Relaxed crystal structures

CrRh3O6 (R-3m), relaxed in r2SCAN+U:
{"group": "R-3m", "cell": {"a": 6.624, "c": 8.276}, "sites": [["Cr", "3a", 0, 0, 0], ["Rh", "9e", 0.5, 0, 0], ["O", "18h", 0.164, 0.836, 0.0857]]}

CrRh3O6 (R3), relaxed in r2SCAN+U:
{"group": "R3", "cell": {"a": 5.094, "c": 13.856}, "sites": [["Cr", "3a", 0, 0, 0.348], ["Rh", "3a", 0, 0, 0.1518], ["Rh", "3a", 0, 0, 0.6489], ["Rh", "3a", 0, 0, 0.8457], ["O", "9b", 0.3028, 0.0077, 0.2501], ["O", "9b", 0.6988, 0.0086, 0.7475]]}

CrRh3O6 (Pc), relaxed in r2SCAN+U:
{"group": "Pn", "cell": {"a": 5.144, "b": 5.35, "c": 7.255, "beta": 90.08}, "sites": [["Cr", "2a", 0.75, 0.7794, 0.106], ["Rh", "2a", 0.7515, 0.2783, 0.3931], ["Rh", "2a", 0.7511, 0.2131, 0.8937], ["Rh", "2a", 0.7514, 0.7155, 0.6029], ["O", "2a", 0.6126, 0.8553, 0.8483], ["O", "2a", 0.9013, 0.3581, 0.6493], ["O", "2a", 0.6067, 0.1311, 0.1493], ["O", "2a", 0.8914, 0.6387, 0.3434], ["O", "2a", 0.0509, 0.0007, 0.0027], ["O", "2a", 0.4464, 0.4944, 0.5006]]}

Rh2O3 (R-3c), no spin, relaxed in r2SCAN+U:
{"group": "R-3c", "cell": {"a": 5.139, "c": 13.88}, "sites": [["Rh", "12c", 0, 0, 0.349], ["O", "18e", 0.2999, 0, 0.25]]}

CrRh3O6 (P2/c), relaxed in r2SCAN+U:
{"group": "P2/c", "cell": {"a": 14.682, "b": 5.123, "c": 5.412, "beta": 92.7}, "sites": [["Cr", "4g", 0.048, 0.7492, 0.0446], ["Rh", "4g", 0.2004, 0.749, 0.4155], ["Rh", "4g", 0.304, 0.2503, 0.5017], ["Rh", "4g", 0.5526, 0.7498, 0.9755], ["O", "2e", 0, 0.0507, 0.25], ["O", "4g", 0.0726, 0.5926, 0.3879], ["O", "4g", 0.174, 0.897, 0.0717], ["O", "4g", 0.2501, 0.5516, 0.7111], ["O", "4g", 0.3279, 0.1078, 0.8664], ["O", "4g", 0.576, 0.607, 0.6239], ["O", "2f", 0.5, 0.0525, 0.75]]}

CrRh3O6 (P21/c), relaxed in r2SCAN+U:
{"group": "P2_1/c", "cell": {"a": 29.342, "b": 5.121, "c": 5.415, "beta": 92.66}, "sites": [["Cr", "4e", 0.0854, 0.9985, 0.2729], ["Cr", "4e", 0.0377, 0.4997, 0.1833], ["Rh", "4e", 0.1616, 0.9989, 0.6428], ["Rh", "4e", 0.2135, 0.5003, 0.7288], ["Rh", "4e", 0.2852, 0.5002, 0.2513], ["Rh", "4e", 0.3378, -0.0003, 0.202], ["Rh", "4e", 0.4097, -0.0008, 0.7245], ["Rh", "4e", 0.4618, 0.4992, 0.8093], ["O", "4e", 0.024, 0.6543, 0.8389], ["O", "4e", 0.062, 0.3006, 0.4781], ["O", "4e", 0.0978, 0.8415, 0.6151], ["O", "4e", 0.1484, 0.1466, 0.2992], ["O", "4e", 0.1865, 0.8016, 0.9384], ["O", "4e", 0.2254, 0.3577, 0.0934], ["O", "4e", 0.2735, 0.6428, 0.603], ["O", "4e", 0.3115, 0.3026, 0.9767], ["O", "4e", 0.3495, 0.8567, 0.8508], ["O", "4e", 0.3977, 0.141, 0.3591], ["O", "4e", 0.437, 0.6983, 0.5149], ["O", "4e", 0.4737, 0.3507, 0.1522]]}

CrRh3O6 (P2/c), relaxed in r2SCAN+U:
{"group": "P2/c", "cell": {"a": 29.09, "b": 5.133, "c": 5.386, "beta": 91.45}, "sites": [["Cr", "4g", 0.0242, 0.7493, 0.0429], ["Cr", "4g", 0.0994, 0.75, 0.4022], ["Rh", "4g", 0.1499, 0.2487, 0.4805], ["Rh", "4g", 0.2228, 0.2504, 0.9928], ["Rh", "4g", 0.2758, 0.7497, 0.938], ["Rh", "4g", 0.3479, 0.7502, 0.448], ["Rh", "4g", 0.4013, 0.2497, 0.5178], ["Rh", "4g", 0.5267, 0.7497, 0.9723], ["O", "2e", 0, 0.0501, 0.25], ["O", "4g", 0.0374, 0.5954, 0.3857], ["O", "4g", 0.0865, 0.9085, 0.0661], ["O", "4g", 0.1222, 0.552, 0.6873], ["O", "4g", 0.1624, 0.1106, 0.844], ["O", "4g", 0.2107, 0.3928, 0.3468], ["O", "4g", 0.2494, 0.052, 0.7156], ["O", "4g", 0.2873, 0.6066, 0.584], ["O", "4g", 0.3365, 0.8922, 0.09], ["O", "4g", 0.3746, 0.5524, 0.7329], ["O", "4g", 0.4126, 0.1074, 0.8756], ["O", "4g", 0.538, 0.6075, 0.6176], ["O", "2f", 0.5, 0.0524, 0.75]]}

CrRh3O6 (Pbca), relaxed in r2SCAN+U:
{"group": "Pbca", "cell": {"a": 5.134, "b": 5.383, "c": 29.075}, "sites": [["Cr", "8c", 0.5001, 0.1747, 0.0373], ["Rh", "8c", 0.9986, 0.2467, 0.088], ["Rh", "8c", 0.0005, 0.7489, 0.1609], ["Rh", "8c", 0.4999, 0.6869, 0.2139], ["O", "8c", 0.6591, 0.8411, 0.0249], ["O", "8c", 0.302, 0.4571, 0.0601], ["O", "8c", 0.8612, 0.6089, 0.1005], ["O", "8c", 0.1431, 0.1044, 0.1488], ["O", "8c", 0.8019, 0.4681, 0.1875], ["O", "8c", 0.3569, 0.3311, 0.2254]]}

CrRh3O6 (P21/c), relaxed in r2SCAN+U:
{"group": "P2_1/c", "cell": {"a": 14.638, "b": 5.121, "c": 5.417, "beta": 90.31}, "sites": [["Cr", "4e", 0.0742, 0.4999, 0.1748], ["Rh", "4e", 0.1745, 0.9986, 0.2483], ["Rh", "4e", 0.32, -0.0005, 0.7487], ["Rh", "4e", 0.4234, 0.4993, 0.6795], ["O", "4e", 0.0492, 0.6598, 0.8423], ["O", "4e", 0.1192, 0.3026, 0.4579], ["O", "4e", 0.1998, 0.8608, 0.609], ["O", "4e", 0.2943, 0.1417, 0.1096], ["O", "4e", 0.3744, 0.8013, 0.4666], ["O", "4e", 0.4476, 0.3499, 0.3407]]}

Rh2O3 (Pbca), no spin, relaxed in r2SCAN+U:
{"group": "Pbca", "cell": {"a": 5.159, "b": 5.452, "c": 14.738}, "sites": [["Rh", "8c", 0.0009, 0.1794, 0.0758], ["Rh", "8c", 0.0008, 0.25, 0.3217], ["O", "8c", 0.1431, 0.1108, 0.2028], ["O", "8c", 0.1508, 0.6589, 0.5522], ["O", "8c", 0.1993, 0.533, 0.8756]]}

CrRhO3 (R3c), relaxed in r2SCAN+U:
{"group": "R3c", "cell": {"a": 5.049, "c": 13.809}, "sites": [["Cr", "6a", 0, 0, 0.348], ["Rh", "6a", 0, 0, 0.1529], ["O", "18b", 0.3111, 0.0143, 0.2505]]}

CrRh3O6 (R3), relaxed in HSE06:
{"group": "R3", "cell": {"a": 5.063, "c": 13.819}, "sites": [["Cr", "3a", 0, 0, 0.348], ["Rh", "3a", 0, 0, 0.1531], ["Rh", "3a", 0, 0, 0.6505], ["Rh", "3a", 0, 0, 0.8457], ["O", "9b", 0.3025, 0.0068, 0.2503], ["O", "9b", 0.6989, 0.0078, 0.7481]]}

CrRh3O6 (P21/c), relaxed in HSE06:
{"group": "P2_1/c", "cell": {"a": 14.559, "b": 5.091, "c": 5.394, "beta": 90.31}, "sites": [["Cr", "4e", 0.0747, 0.5, 0.174], ["Rh", "4e", 0.174, 0.9986, 0.2488], ["Rh", "4e", 0.3209, 0.9995, 0.7489], ["Rh", "4e", 0.4229, 0.4993, 0.677], ["O", "4e", 0.0497, 0.6584, 0.8417], ["O", "4e", 0.1197, 0.3033, 0.4577], ["O", "4e", 0.2001, 0.86, 0.6079], ["O", "4e", 0.2947, 0.1424, 0.1083], ["O", "4e", 0.3744, 0.8017, 0.4662], ["O", "4e", 0.4475, 0.35, 0.3399]]}

CrRh3O6 (P21/c), relaxed in HSE06:
{"group": "P2_1/c", "cell": {"a": 14.883, "b": 5.061, "c": 5.455, "beta": 95.74}, "sites": [["Cr", "4e", 0.0743, 0.4983, 0.1949], ["Rh", "4e", 0.1702, 0.9978, 0.3038], ["Rh", "4e", 0.3246, -0.0002, 0.693], ["Rh", "4e", 0.4234, 0.5, 0.8026], ["O", "4e", 0.047, 0.6591, 0.85], ["O", "4e", 0.12, 0.3029, 0.4923], ["O", "4e", 0.1973, 0.855, 0.6511], ["O", "4e", 0.2974, 0.1493, 0.3464], ["O", "4e", 0.3741, 0.8009, 0.9978], ["O", "4e", 0.4497, 0.3511, 0.1493]]}
